Relaxed structures: Cu2ZnGeS4

In Cu2ZnGeS4, a fraction x of the Cu atoms was replaced by Au. Every composition used one cell of 8 atoms with 2 of these sites, and the atoms and the lattice relaxed.

Cu2ZnGeS4 (I-4), relaxed in OFR2 (VASP):
{"group": "I-4", "cell": {"a": 5.281, "c": 10.493}, "sites": [["Cu", "2a", 0, 0, 0], ["Cu", "2d", 0, 0.5, 0.75], ["Ge", "2c", 0, 0.5, 0.25], ["S", "8g", 0.2437, 0.2479, 0.1266], ["Zn", "2b", 0, 0, 0.5]]}

Cu2ZnGeS4 (I-4), relaxed in HISS (our DFT code):
{"group": "I-4", "cell": {"a": 5.336, "c": 10.494}, "sites": [["Cu", "2a", 0, 0, 0], ["Cu", "2d", 0, 0.5, 0.75], ["Ge", "2c", 0, 0.5, 0.25], ["S", "8g", 0.2391, 0.2582, 0.1282], ["Zn", "2b", 0, 0, 0.5]]}

Cu2ZnGeS4 (I-4), relaxed in LDA (SIESTA):
{"group": "I-4", "cell": {"a": 5.232, "c": 10.429}, "sites": [["Cu", "2a", 0, 0, 0], ["Cu", "2d", 0, 0.5, 0.75], ["Ge", "2c", 0, 0.5, 0.25], ["S", "8g", 0.2436, 0.7532, 0.8747], ["Zn", "2b", 0, 0, 0.5]]}

CuAuZnGeS4 (I-4), relaxed in PBEsol (our DFT code):
{"group": "I-4", "cell": {"a": 5.359, "c": 10.81}, "sites": [["Au", "2a", 0, 0, 0], ["Cu", "2d", 0, 0.5, 0.75], ["Ge", "2c", 0, 0.5, 0.25], ["S", "8g", 0.2389, 0.7594, 0.3665], ["Zn", "2b", 0, 0, 0.5]]}

CuAuZnGeS4 (I-4), relaxed in OFR2 (VASP):
{"group": "I-4", "cell": {"a": 5.378, "c": 10.822}, "sites": [["Au", "2a", 0, 0, 0], ["Cu", "2d", 0, 0.5, 0.75], ["Ge", "2c", 0, 0.5, 0.25], ["S", "8g", 0.2361, 0.7591, 0.366], ["Zn", "2b", 0, 0, 0.5]]}

CuAuZnGeS4 (I-4), relaxed in HSE06 (our DFT code):
{"group": "I-4", "cell": {"a": 5.451, "c": 10.835}, "sites": [["Au", "2a", 0, 0, 0], ["Cu", "2d", 0, 0.5, 0.75], ["Ge", "2c", 0, 0.5, 0.25], ["S", "8g", 0.2304, 0.7526, 0.3657], ["Zn", "2b", 0, 0, 0.5]]}

CuAuZnGeS4 (I-4), relaxed in HISS (our DFT code):
{"group": "I-4", "cell": {"a": 5.434, "c": 10.751}, "sites": [["Au", "2a", 0, 0, 0], ["Cu", "2d", 0, 0.5, 0.75], ["Ge", "2c", 0, 0.5, 0.25], ["S", "8g", 0.2278, 0.7516, 0.3657], ["Zn", "2b", 0, 0, 0.5]]}

CuAuZnGeS4 (I-4), relaxed in LDA (SIESTA):
{"group": "I-4", "cell": {"a": 5.322, "c": 10.774}, "sites": [["Au", "2a", 0, 0, 0], ["Cu", "2d", 0, 0.5, 0.75], ["Ge", "2c", 0, 0.5, 0.25], ["S", "8g", 0.2367, 0.2401, 0.6329], ["Zn", "2b", 0, 0, 0.5]]}

Au2ZnGeS4 (I-4), unstable to distortion according to a learned potential, relaxed in PBEsol (our DFT code):
{"group": "I-4", "cell": {"a": 5.565, "c": 10.672}, "sites": [["Au", "2a", 0, 0, 0], ["Au", "2d", 0, 0.5, 0.75], ["Ge", "2c", 0, 0.5, 0.25], ["S", "8g", 0.2241, 0.7442, 0.3731], ["Zn", "2b", 0, 0, 0.5]]}

Au2ZnGeS4 (I-4), unstable to distortion according to a learned potential, relaxed in OFR2 (VASP):
{"group": "I-4", "cell": {"a": 5.608, "c": 10.607}, "sites": [["Au", "2a", 0, 0, 0], ["Au", "2d", 0, 0.5, 0.75], ["Ge", "2c", 0, 0.5, 0.25], ["S", "8g", 0.2203, 0.7433, 0.3728], ["Zn", "2b", 0, 0, 0.5]]}

Au2ZnGeS4 (I-4), unstable to distortion according to a learned potential, relaxed in HSE06 (our DFT code):
{"group": "I-4", "cell": {"a": 5.641, "c": 10.707}, "sites": [["Au", "2a", 0, 0, 0], ["Au", "2d", 0, 0.5, 0.75], ["Ge", "2c", 0, 0.5, 0.25], ["S", "8g", 0.2176, 0.74, 0.3715], ["Zn", "2b", 0, 0, 0.5]]}

Au2ZnGeS4 (I-4), unstable to distortion according to a learned potential, relaxed in LDA (SIESTA):
{"group": "I-4", "cell": {"a": 5.567, "c": 10.507}, "sites": [["Au", "2a", 0, 0, 0], ["Au", "2d", 0, 0.5, 0.75], ["Ge", "2c", 0, 0.5, 0.25], ["S", "8g", 0.2237, 0.7468, 0.3747], ["Zn", "2b", 0, 0, 0.5]]}
